Relaxed surfaces of Ir2Co (P63/mmc)

Miller indices refer to the conventional cell with roughly a = 2.7 Å, c = 25.7 Å. A slab's termination, or an adsorbate's site, needn't be the most stable one. Unless it was free, the lattice is the bulk crystal's, which may come from another functional.

A (0001) slab (4 Co and 8 Ir atoms, net moment 0.6 μB), relaxed in r2SCAN with the first 6 atoms held:
12
Lattice="2.6905 0 0 -1.3453 2.3301 0 0 0 37.6238" pbc="T T F"
Ir 1.345 0.777 5.941
Co 0 0 7.949
Ir 1.345 0.777 10.059
Co 0 0 12.145
Ir 1.345 0.777 14.209
Ir 0 0 16.444
Ir 0 1.553 18.684
Co 0 0 20.748
Ir 0 1.553 22.838
Co 0 0 24.927
Ir 0 1.553 26.979
Ir 0 0 29.178

A (0001) slab with H2O added as an adsorbate (28 Co, 2 H, 56 Ir and 1 O atoms, net moment 5.9 μB), relaxed in r2SCAN with the first 42 atoms held:
87
Lattice="-1.3453 6.9902 0 -6.7263 2.3301 0 0 0 37.6238" pbc="T T F"
Ir -1.345 0.777 5.941
Ir -5.381 3.107 5.941
Ir -2.691 3.107 5.941
Ir -6.726 5.437 5.941
Ir -4.036 5.437 5.941
Ir -1.345 5.437 5.941
Ir -5.381 7.767 5.941
Co 0 0 7.949
Co -4.036 2.33 7.949
Co -1.345 2.33 7.949
Co -5.381 4.66 7.949
Co -2.691 4.66 7.949
Co -6.726 6.99 7.949
Co -4.036 6.99 7.949
Ir -1.345 0.777 10.059
Ir -5.381 3.107 10.059
Ir -2.691 3.107 10.059
Ir -6.726 5.437 10.059
Ir -4.036 5.437 10.059
Ir -1.345 5.437 10.059
Ir -5.381 7.767 10.059
Co 0 0 12.145
Co -4.036 2.33 12.145
Co -1.345 2.33 12.145
Co -5.381 4.66 12.145
Co -2.691 4.66 12.145
Co -6.726 6.99 12.145
Co -4.036 6.99 12.145
Ir -1.345 0.777 14.209
Ir -5.381 3.107 14.209
Ir -2.691 3.107 14.209
Ir -6.726 5.437 14.209
Ir -4.036 5.437 14.209
Ir -1.345 5.437 14.209
Ir -5.381 7.767 14.209
Ir 0 0 16.444
Ir -4.036 2.33 16.444
Ir -1.345 2.33 16.444
Ir -5.381 4.66 16.444
Ir -2.691 4.66 16.444
Ir -6.726 6.99 16.444
Ir -4.036 6.99 16.444
Ir -2.69 1.553 18.68
Ir -6.726 3.883 18.68
Ir -4.036 3.883 18.68
Ir -1.345 3.884 18.68
Ir -5.381 6.213 18.68
Ir -2.69 6.213 18.68
Ir -6.726 8.544 18.68
Co 0 0 20.742
Co -4.033 2.33 20.743
Co -1.346 2.332 20.742
Co -5.382 4.661 20.743
Co -2.692 4.659 20.742
Co -6.725 6.991 20.743
Co -4.036 6.989 20.743
Ir -2.691 1.553 22.832
Ir -6.727 3.882 22.831
Ir -4.035 3.884 22.832
Ir -1.345 3.883 22.831
Ir -5.381 6.214 22.832
Ir -2.688 6.214 22.83
Ir -6.727 8.546 22.83
Co 0 0 24.933
Co -4.04 2.329 24.918
Co -1.341 2.326 24.919
Co -5.388 4.653 24.916
Co -2.687 4.665 24.918
Co -6.73 6.999 24.915
Co -4.027 6.989 24.916
Ir -5.38 6.214 26.944
Ir -2.694 1.553 26.961
Ir -6.724 3.883 26.998
Ir -4.035 3.888 26.959
Ir -1.342 3.881 26.963
Ir -2.691 6.217 26.992
Ir -6.727 8.543 26.991
Ir -6.726 2.342 29.222
Ir -4.021 2.337 29.166
Ir -1.355 2.346 29.165
Ir -2.695 4.649 29.167
Ir -5.37 4.676 29.164
Ir -6.721 6.978 29.168
Ir -4.05 6.997 29.169
O -1.335 6.902 31.492
H -2.128 6.367 31.646
H -7.315 8.627 31.623

A (0001) slab with NH3 added as an adsorbate (28 Co, 3 H, 56 Ir and 1 N atoms, net moment 5.8 μB), relaxed in r2SCAN with the first 42 atoms held:
88
Lattice="-1.3453 6.9902 0 -6.7263 2.3301 0 0 0 37.6238" pbc="T T F"
Ir -1.345 0.777 5.941
Ir -5.381 3.107 5.941
Ir -2.691 3.107 5.941
Ir -6.726 5.437 5.941
Ir -4.036 5.437 5.941
Ir -1.345 5.437 5.941
Ir -5.381 7.767 5.941
Co 0 0 7.949
Co -4.036 2.33 7.949
Co -1.345 2.33 7.949
Co -5.381 4.66 7.949
Co -2.691 4.66 7.949
Co -6.726 6.99 7.949
Co -4.036 6.99 7.949
Ir -1.345 0.777 10.059
Ir -5.381 3.107 10.059
Ir -2.691 3.107 10.059
Ir -6.726 5.437 10.059
Ir -4.036 5.437 10.059
Ir -1.345 5.437 10.059
Ir -5.381 7.767 10.059
Co 0 0 12.145
Co -4.036 2.33 12.145
Co -1.345 2.33 12.145
Co -5.381 4.66 12.145
Co -2.691 4.66 12.145
Co -6.726 6.99 12.145
Co -4.036 6.99 12.145
Ir -1.345 0.777 14.209
Ir -5.381 3.107 14.209
Ir -2.691 3.107 14.209
Ir -6.726 5.437 14.209
Ir -4.036 5.437 14.209
Ir -1.345 5.437 14.209
Ir -5.381 7.767 14.209
Ir 0 0 16.444
Ir -4.036 2.33 16.444
Ir -1.345 2.33 16.444
Ir -5.381 4.66 16.444
Ir -2.691 4.66 16.444
Ir -6.726 6.99 16.444
Ir -4.036 6.99 16.444
Ir -2.691 1.553 18.681
Ir -6.727 3.883 18.68
Ir -4.036 3.884 18.681
Ir -1.345 3.884 18.681
Ir -5.381 6.214 18.68
Ir -2.69 6.213 18.68
Ir -6.726 8.544 18.68
Co 0 0 20.742
Co -4.033 2.329 20.742
Co -1.346 2.332 20.742
Co -5.382 4.661 20.742
Co -2.692 4.659 20.742
Co -6.725 6.991 20.742
Co -4.036 6.989 20.742
Ir -2.691 1.553 22.831
Ir -6.727 3.881 22.829
Ir -4.035 3.884 22.831
Ir -1.345 3.883 22.831
Ir -5.381 6.214 22.832
Ir -2.688 6.214 22.829
Ir -6.728 8.546 22.829
Co 0 0 24.933
Co -4.041 2.33 24.918
Co -1.342 2.326 24.918
Co -5.386 4.654 24.915
Co -2.688 4.665 24.918
Co -6.729 6.998 24.915
Co -4.028 6.989 24.915
Ir -5.381 6.214 26.949
Ir -2.692 1.551 26.961
Ir -6.721 3.883 26.991
Ir -4.037 3.886 26.961
Ir -1.343 3.883 26.961
Ir -2.693 6.218 26.991
Ir -6.729 8.54 26.991
Ir -4.019 2.334 29.161
Ir -1.357 2.343 29.161
Ir -2.696 4.644 29.161
Ir -5.368 4.673 29.165
Ir -6.722 6.972 29.165
Ir -4.054 6.996 29.165
Ir 0 0 29.264
N 0 0 31.393
H -6.739 3.289 31.725
H -2.17 6.5 31.725
H -7.235 8.852 31.725
